Relaxed structures: Pm-3n Nb3Ge(100) on I4/mmm Ca4P2O(001)

4 cells of Nb3Ge(100) on 5 of Ca4P2O(001), with [001] along [2-10]; the film is strained by −2.4% and −2.4% in the plane and +2.0% along its normal. The learned potential PET-MAD placed the film on the substrate, for up to three pairs of terminations. DFT then relaxed up to 6 Å on each side of the interface, with the rest of the substrate held and the rest of the film rigid, and the same atoms of each slab alone.

The interface (60 Ca, 20 Ge, 60 Nb, 15 O and 30 P atoms), relaxed in r2SCAN+rVV10:
185
Lattice="4.4829 8.9659 0 -8.9659 4.4829 0 0 0 48" pbc="T T F"
Ca 0.003 0.005 7.307
Ca -4.48 4.488 7.307
Ca 0.002 4.488 7.307
Ca -4.48 8.971 7.307
Ca 0.003 8.971 7.307
P -2.247 2.239 7.756
P -6.73 6.722 7.756
P -2.247 6.722 7.756
P 2.236 6.722 7.756
P -2.247 11.205 7.756
Ca -0.003 2.241 9.82
Ca -6.727 4.482 9.817
O -4.484 4.481 9.777
Ca -2.244 4.482 9.817
O -0.001 4.481 9.777
Ca 2.239 4.482 9.817
Ca -4.486 6.724 9.82
Ca -0.003 6.724 9.82
O -4.484 8.964 9.777
Ca -2.244 8.965 9.817
O -0.001 8.964 9.777
Ca 2.239 8.965 9.817
O 4.482 8.964 9.777
Ca -4.486 11.207 9.82
Ca -0.003 11.207 9.82
P -2.241 2.241 11.877
P -6.724 6.724 11.877
P -2.241 6.724 11.877
P 2.241 6.724 11.877
P -2.241 11.207 11.877
Ca 0 0 12.436
Ca -4.483 4.483 12.436
Ca 0 4.483 12.436
Ca -4.483 8.966 12.436
Ca 0 8.966 12.436
Ca -2.241 2.241 14.74
Ca -6.724 6.724 14.74
Ca -2.241 6.724 14.74
Ca 2.241 6.724 14.74
Ca -2.241 11.207 14.74
P 0 0 15.299
P -4.483 4.483 15.299
P 0 4.483 15.299
P -4.483 8.966 15.299
P 0 8.966 15.299
Ca -4.483 2.241 17.34
O -2.241 2.241 17.34
Ca 0 2.241 17.34
Ca -6.724 4.483 17.34
Ca -2.241 4.483 17.34
Ca 2.241 4.483 17.34
O -6.724 6.724 17.34
Ca -4.483 6.724 17.34
O -2.241 6.724 17.34
Ca 0 6.724 17.34
O 2.241 6.724 17.34
Ca -2.242 8.966 17.34
Ca 2.241 8.966 17.34
Ca -4.483 11.207 17.34
O -2.241 11.207 17.34
P 0 0 19.381
P -4.483 4.483 19.381
P 0 4.483 19.381
P -4.483 8.966 19.381
P 0 8.966 19.381
Ca -2.241 2.241 19.941
Ca -6.724 6.724 19.941
Ca -2.241 6.724 19.941
Ca 2.241 6.724 19.941
Ca -2.241 11.207 19.941
Ca 0 0 22.244
Ca -4.483 4.483 22.244
Ca 0 4.483 22.244
Ca -4.483 8.966 22.244
Ca 0 8.966 22.244
P -2.241 2.241 22.803
P -6.724 6.724 22.803
P -2.241 6.724 22.803
P 2.241 6.724 22.803
P -2.241 11.207 22.803
O -4.493 4.514 24.588
Ca -4.558 11.181 24.638
Ca -4.416 6.729 24.704
Ca -0.027 6.736 24.689
Ca 2.182 4.422 24.833
Ca -6.686 4.466 24.846
O -0.041 4.498 24.751
O 0.02 8.975 24.785
Ca 2.267 8.982 24.8
O -4.435 13.383 24.819
Ca -2.275 4.469 24.858
O -4.496 8.968 24.887
Ca -2.208 9.061 24.916
Ca -0.021 2.217 24.979
Ca -4.392 2.281 24.988
P 2.248 6.689 26.678
P -2.32 6.788 26.763
P -2.138 2.169 26.867
P -7.153 6.879 27.195
P -1.732 11.338 27.195
Ca -0.11 4.817 27.443
Ca -4.66 8.938 27.386
Ca 0.147 8.647 27.469
Ca -4.318 12.883 27.476
Ca -4.935 5.175 27.931
Nb -3.847 2.451 28.7
Nb -0.532 2.027 28.867
Nb 2.391 6.21 29.161
Nb -2.471 7.614 29.153
Nb -2.285 10.819 29.721
Nb -6.768 7.641 29.794
Ge -0.029 6.955 30.443
Ge -4.515 9.235 30.449
Ge -6.815 4.802 30.465
Nb -2.285 5.256 30.516
Nb 2.198 8.731 30.487
Nb 0.087 4.161 30.602
Nb -0.203 9.74 30.587
Nb -4.5 12.011 30.599
Ge -2.276 2.504 30.748
Nb -4.565 6.487 30.692
Nb -4.605 3.581 31.386
Nb 0.001 1.447 31.567
Nb 2.239 5.905 31.721
Nb -2.312 8.071 31.715
Nb -6.246 5.882 33.037
Nb -5.092 8.134 33.032
Nb -3.954 10.355 33.01
Nb -2.801 12.604 33.012
Nb -1.734 3.627 33.093
Ge 1.067 3.646 33.147
Ge -3.411 5.842 33.121
Nb -0.611 5.9 33.061
Nb 0.525 8.077 33.063
Ge 3.33 8.154 33.097
Ge -1.158 10.352 33.131
Nb 1.63 10.357 33.094
Nb -0.029 1.401 34.328
Nb -4.558 3.622 34.281
Nb 2.206 5.897 34.354
Nb -2.286 8.102 34.356
Ge -2.286 2.515 35.66
Nb -0.036 4.192 35.662
Ge -6.769 4.756 35.66
Nb -2.294 5.32 35.662
Nb -4.519 6.434 35.662
Ge -0.044 6.998 35.66
Nb -6.777 7.561 35.662
Nb 2.205 8.675 35.662
Ge -4.527 9.239 35.66
Nb -0.052 9.803 35.662
Nb -2.277 10.917 35.662
Nb -4.535 12.044 35.662
Nb -0.046 1.392 36.989
Nb -4.529 3.634 36.989
Nb 2.196 5.875 36.989
Nb -2.287 8.117 36.989
Ge 1.073 3.632 38.203
Ge -3.409 5.873 38.203
Ge 3.315 8.115 38.203
Ge -1.168 10.356 38.203
Nb -1.727 3.632 38.254
Nb -6.21 5.873 38.254
Nb -0.604 5.881 38.252
Nb -5.086 8.122 38.252
Nb 0.515 8.115 38.254
Nb -3.968 10.356 38.254
Nb 1.638 10.364 38.252
Nb -2.845 12.605 38.252
Nb -0.048 1.394 39.692
Nb -4.53 3.635 39.692
Nb 2.194 5.877 39.692
Nb -2.289 8.118 39.692
Ge -2.286 2.519 40.713
Nb -0.008 4.176 40.734
Ge -6.769 4.761 40.713
Nb -2.322 5.334 40.734
Nb -4.49 6.417 40.734
Ge -0.045 7.002 40.713
Nb -6.805 7.576 40.734
Nb 2.234 8.659 40.734
Ge -4.528 9.244 40.713
Nb -0.08 9.817 40.734
Nb -2.249 10.9 40.734
Nb -4.563 12.059 40.734

The strained slab of Pm-3n Nb3Ge(100) alone (20 Ge and 60 Nb atoms), relaxed in r2SCAN+rVV10:
80
Lattice="4.4829 8.9659 0 -8.9659 4.4829 0 0 0 25.6" pbc="T T F"
Nb -0.063 1.394 7.053
Nb -4.546 3.636 7.053
Nb 2.179 5.877 7.053
Nb -2.304 8.119 7.053
Ge -2.301 2.515 8.248
Ge -6.785 4.756 8.248
Ge -0.06 6.998 8.248
Ge -4.543 9.239 8.248
Nb -0.023 4.178 8.349
Nb -2.337 5.335 8.349
Nb -4.506 6.42 8.349
Nb -6.82 7.576 8.349
Nb 2.218 8.661 8.349
Nb -0.096 9.817 8.349
Nb -2.265 10.902 8.349
Nb -4.579 12.059 8.349
Nb -0.059 1.394 9.513
Nb -4.542 3.635 9.513
Nb 2.182 5.877 9.513
Nb -2.3 8.118 9.513
Nb -1.745 3.625 10.86
Ge 1.061 3.635 10.917
Nb -6.228 5.867 10.86
Ge -3.422 5.877 10.917
Nb -0.615 5.886 10.86
Nb -5.098 8.128 10.86
Nb 0.497 8.108 10.86
Ge 3.303 8.118 10.917
Nb -3.986 10.35 10.86
Ge -1.18 10.36 10.917
Nb 1.626 10.37 10.86
Nb -2.856 12.611 10.86
Nb -0.059 1.394 12.188
Nb -4.542 3.635 12.188
Nb 2.182 5.877 12.188
Nb -2.301 8.118 12.188
Ge -2.3 2.514 13.484
Nb -0.051 4.192 13.486
Ge -6.783 4.756 13.484
Nb -2.308 5.32 13.486
Nb -4.534 6.434 13.486
Ge -0.059 6.997 13.484
Nb -6.791 7.561 13.486
Nb 2.191 8.675 13.486
Ge -4.542 9.239 13.484
Nb -0.067 9.803 13.486
Nb -2.292 10.917 13.486
Nb -4.55 12.044 13.486
Nb -0.06 1.392 14.812
Nb -4.543 3.634 14.812
Nb 2.181 5.875 14.812
Nb -2.302 8.116 14.812
Ge 1.059 3.632 16.027
Ge -3.424 5.873 16.027
Ge 3.3 8.115 16.027
Ge -1.183 10.356 16.027
Nb -1.742 3.632 16.078
Nb -6.224 5.873 16.078
Nb -0.618 5.881 16.076
Nb -5.101 8.122 16.076
Nb 0.5 8.115 16.078
Nb -3.983 10.356 16.078
Nb 1.623 10.364 16.076
Nb -2.86 12.605 16.076
Nb -0.062 1.393 17.516
Nb -4.545 3.635 17.516
Nb 2.179 5.876 17.516
Nb -2.304 8.118 17.516
Ge -2.301 2.519 18.537
Ge -6.784 4.76 18.537
Ge -0.059 7.002 18.537
Ge -4.542 9.243 18.537
Nb -0.022 4.176 18.558
Nb -2.336 5.334 18.558
Nb -4.505 6.417 18.558
Nb -6.819 7.575 18.558
Nb 2.219 8.659 18.558
Nb -0.095 9.817 18.558
Nb -2.264 10.9 18.558
Nb -4.578 12.059 18.558

The interface (60 Ca, 20 Ge, 60 Nb, 15 O and 30 P atoms), relaxed in r2SCAN+rVV10:
185
Lattice="4.4829 8.9659 0 -8.9659 4.4829 0 0 0 48" pbc="T T F"
Ca 0.003 0.005 6.956
Ca -4.48 4.488 6.956
Ca 0.002 4.488 6.956
Ca -4.48 8.971 6.956
Ca 0.003 8.971 6.956
P -2.247 2.239 7.405
P -6.73 6.722 7.405
P -2.247 6.722 7.405
P 2.236 6.722 7.405
P -2.247 11.205 7.405
O -4.484 4.481 9.425
O -0.001 4.481 9.425
O -4.484 8.964 9.425
O -0.001 8.964 9.425
O 4.482 8.964 9.425
Ca -0.003 2.241 9.469
Ca -6.727 4.482 9.466
Ca -2.244 4.482 9.466
Ca 2.239 4.482 9.466
Ca -4.486 6.724 9.469
Ca -0.003 6.724 9.469
Ca -2.244 8.965 9.466
Ca 2.239 8.965 9.466
Ca -4.486 11.207 9.469
Ca -0.003 11.207 9.469
P -2.241 2.241 11.526
P -6.724 6.724 11.526
P -2.241 6.724 11.526
P 2.241 6.724 11.526
P -2.241 11.207 11.526
Ca 0 0 12.085
Ca -4.483 4.483 12.085
Ca 0 4.483 12.085
Ca -4.483 8.966 12.085
Ca 0 8.966 12.085
Ca -2.241 2.241 14.389
Ca -6.724 6.724 14.389
Ca -2.241 6.724 14.389
Ca 2.241 6.724 14.389
Ca -2.241 11.207 14.389
P 0 0 14.948
P -4.483 4.483 14.948
P 0 4.483 14.948
P -4.483 8.966 14.948
P 0 8.966 14.948
Ca -4.483 2.241 16.989
O -2.241 2.241 16.989
Ca 0 2.241 16.989
Ca -6.724 4.483 16.989
Ca -2.241 4.483 16.989
Ca 2.241 4.483 16.989
O -6.724 6.724 16.989
Ca -4.483 6.724 16.989
O -2.241 6.724 16.989
Ca 0 6.724 16.989
O 2.241 6.724 16.989
Ca -2.242 8.966 16.989
Ca 2.241 8.966 16.989
Ca -4.483 11.207 16.989
O -2.241 11.207 16.989
P 0 0 19.03
P -4.483 4.483 19.03
P 0 4.483 19.03
P -4.483 8.966 19.03
P 0 8.966 19.03
Ca -2.241 2.241 19.589
Ca -6.724 6.724 19.589
Ca -2.241 6.724 19.589
Ca 2.241 6.724 19.589
Ca -2.241 11.207 19.589
Ca 0 0 21.893
Ca -4.483 4.483 21.893
Ca 0 4.483 21.893
Ca -4.483 8.966 21.893
Ca 0 8.966 21.893
P -2.241 2.241 22.452
P -6.724 6.724 22.452
P -2.241 6.724 22.452
P 2.241 6.724 22.452
P -2.241 11.207 22.452
Ca -6.725 4.435 24.309
O -0.043 4.504 24.323
Ca 2.254 8.978 24.345
Ca -4.435 6.759 24.392
O 0.025 8.921 24.353
Ca -4.494 11.175 24.36
O -4.453 13.431 24.382
Ca -0.035 2.261 24.48
Ca -2.287 4.446 24.455
O -4.53 4.54 24.459
Ca 0.002 6.701 24.545
O -4.478 8.961 24.504
Ca -2.177 8.973 24.565
Ca 0.018 11.197 24.596
Ca 2.184 4.448 24.694
P -2.251 2.125 26.311
P -2.124 11.241 26.535
P 2.503 6.684 26.588
P -2.405 6.771 26.738
Ca -4.402 13.293 26.839
P -7.203 6.935 26.858
Ca -4.261 9.172 27.009
Ca -5.049 4.913 27.075
Ca -0.72 4.27 27.316
Ca 0.747 8.807 27.269
Nb -1.014 10.83 28.985
Nb 0.654 1.883 29.337
Nb 2.722 6.457 29.273
Nb -2.862 6.203 29.406
Ge -2.222 1.829 29.494
Nb 1.74 4.067 29.502
Nb -1.766 8.557 29.484
Ge -6.842 4.106 29.621
Ge -0.027 6.312 29.606
Nb -3.967 3.92 29.71
Ge -4.526 8.512 29.715
Nb 3.818 8.609 29.789
Nb -1.107 4.045 30.541
Nb 0.984 8.622 30.502
Nb -5.613 6.265 30.593
Nb -3.46 10.803 30.567
Nb -1.157 6.861 32.045
Nb -1.18 1.31 32.073
Nb -3.413 2.358 32.059
Ge 1.089 2.945 32.054
Nb -5.664 3.505 32.056
Nb -7.897 4.623 32.099
Ge -3.389 5.203 32.105
Nb 1.054 5.762 32.059
Nb -3.41 8.002 32.085
Nb -5.658 9.094 32.082
Ge -1.207 9.675 32.058
Ge 3.287 7.401 32.155
Nb -1.154 4.072 33.308
Nb -5.647 6.314 33.324
Nb 1.046 8.563 33.288
Nb -3.415 10.793 33.309
Ge -2.291 1.827 34.649
Nb 0.514 1.837 34.649
Ge -6.773 4.069 34.649
Nb -3.969 4.078 34.649
Ge -0.049 6.31 34.649
Nb 2.756 6.32 34.649
Ge -4.532 8.552 34.649
Nb -1.727 8.561 34.649
Nb 1.631 4.061 34.65
Nb -2.852 6.303 34.65
Nb 3.872 8.544 34.65
Nb -0.611 10.786 34.65
Nb -1.168 4.068 35.972
Nb -5.651 6.309 35.972
Nb 1.073 8.55 35.972
Nb -3.41 10.792 35.972
Ge 1.073 2.947 37.206
Ge -3.41 5.189 37.206
Ge 3.315 7.43 37.206
Ge -1.168 9.672 37.206
Nb -1.171 1.268 37.273
Nb -3.407 2.385 37.272
Nb -5.654 3.509 37.273
Nb -7.89 4.626 37.272
Nb 1.07 5.751 37.273
Nb -1.165 6.868 37.272
Nb -3.413 7.992 37.273
Nb -5.648 9.109 37.272
Nb -1.166 4.066 38.648
Nb -5.649 6.307 38.648
Nb 1.075 8.549 38.648
Nb -3.408 10.79 38.648
Nb 0.531 1.873 39.815
Nb 1.609 4.025 39.829
Nb -3.952 4.114 39.815
Nb -2.874 6.267 39.829
Nb 2.772 6.356 39.815
Nb 3.851 8.508 39.829
Nb -1.71 8.598 39.815
Nb -0.632 10.75 39.829
Ge -2.296 1.825 39.851
Ge -6.779 4.067 39.851
Ge -0.054 6.308 39.851
Ge -4.537 8.55 39.851
Nb -1.178 4.068 41.095
Nb -5.661 6.309 41.095
Nb 1.063 8.551 41.095
Nb -3.42 10.792 41.095

The strained slab of Pm-3n Nb3Ge(100) alone (20 Ge and 60 Nb atoms), relaxed in r2SCAN+rVV10:
80
Lattice="4.4829 8.9659 0 -8.9659 4.4829 0 0 0 25.6" pbc="T T F"
Ge -2.321 1.801 7.003
Nb 0.505 1.849 7.039
Ge -6.803 4.043 7.003
Nb 1.578 3.996 7.039
Nb -3.978 4.091 7.039
Nb -2.905 6.237 7.039
Ge -0.079 6.284 7.003
Nb 2.747 6.332 7.039
Ge -4.562 8.526 7.003
Nb 3.82 8.479 7.039
Nb -1.736 8.573 7.039
Nb -0.663 10.72 7.038
Nb -1.2 4.043 8.061
Nb -5.683 6.284 8.061
Nb 1.042 8.526 8.061
Nb -3.441 10.767 8.061
Nb -1.211 1.247 9.527
Nb -3.429 2.356 9.527
Nb -5.694 3.488 9.527
Nb -7.912 4.597 9.527
Nb 1.03 5.73 9.527
Nb -1.188 6.839 9.527
Nb -3.453 7.971 9.527
Nb -5.671 9.08 9.527
Ge 1.042 2.922 9.568
Ge -3.441 5.163 9.568
Ge 3.284 7.405 9.568
Ge -1.199 9.646 9.568
Nb -1.199 4.043 10.814
Nb -5.683 6.285 10.814
Nb 1.042 8.526 10.814
Nb -3.441 10.768 10.814
Ge -2.321 1.801 12.114
Nb 0.484 1.811 12.115
Ge -6.804 4.042 12.114
Nb 1.6 4.035 12.116
Nb -3.999 4.052 12.115
Nb -2.883 6.276 12.116
Ge -0.08 6.284 12.114
Nb 2.725 6.293 12.115
Ge -4.562 8.525 12.114
Nb -1.758 8.535 12.115
Nb 3.842 8.518 12.116
Nb -0.641 10.759 12.116
Nb -1.199 4.041 13.437
Nb -5.682 6.283 13.437
Nb 1.043 8.524 13.437
Nb -3.44 10.766 13.437
Nb -1.202 1.241 14.739
Nb -3.437 2.358 14.737
Ge 1.043 2.921 14.671
Nb -5.685 3.483 14.739
Nb -7.92 4.6 14.737
Ge -3.44 5.162 14.671
Nb 1.039 5.724 14.739
Nb -1.196 6.841 14.737
Ge 3.284 7.404 14.671
Nb -3.443 7.966 14.739
Nb -5.679 9.083 14.737
Ge -1.199 9.646 14.671
Nb -1.197 4.04 16.113
Nb -5.68 6.281 16.113
Nb 1.044 8.523 16.113
Nb -3.438 10.764 16.113
Ge -2.326 1.799 17.316
Nb 0.5 1.847 17.28
Ge -6.809 4.041 17.316
Nb 1.579 3.999 17.294
Nb -3.983 4.088 17.28
Nb -2.904 6.241 17.294
Ge -0.085 6.282 17.316
Nb 2.742 6.33 17.28
Ge -4.568 8.524 17.316
Nb 3.82 8.482 17.294
Nb -1.741 8.571 17.28
Nb -0.663 10.724 17.294
Nb -1.209 4.042 18.561
Nb -5.692 6.283 18.561
Nb 1.032 8.524 18.561
Nb -3.45 10.766 18.561
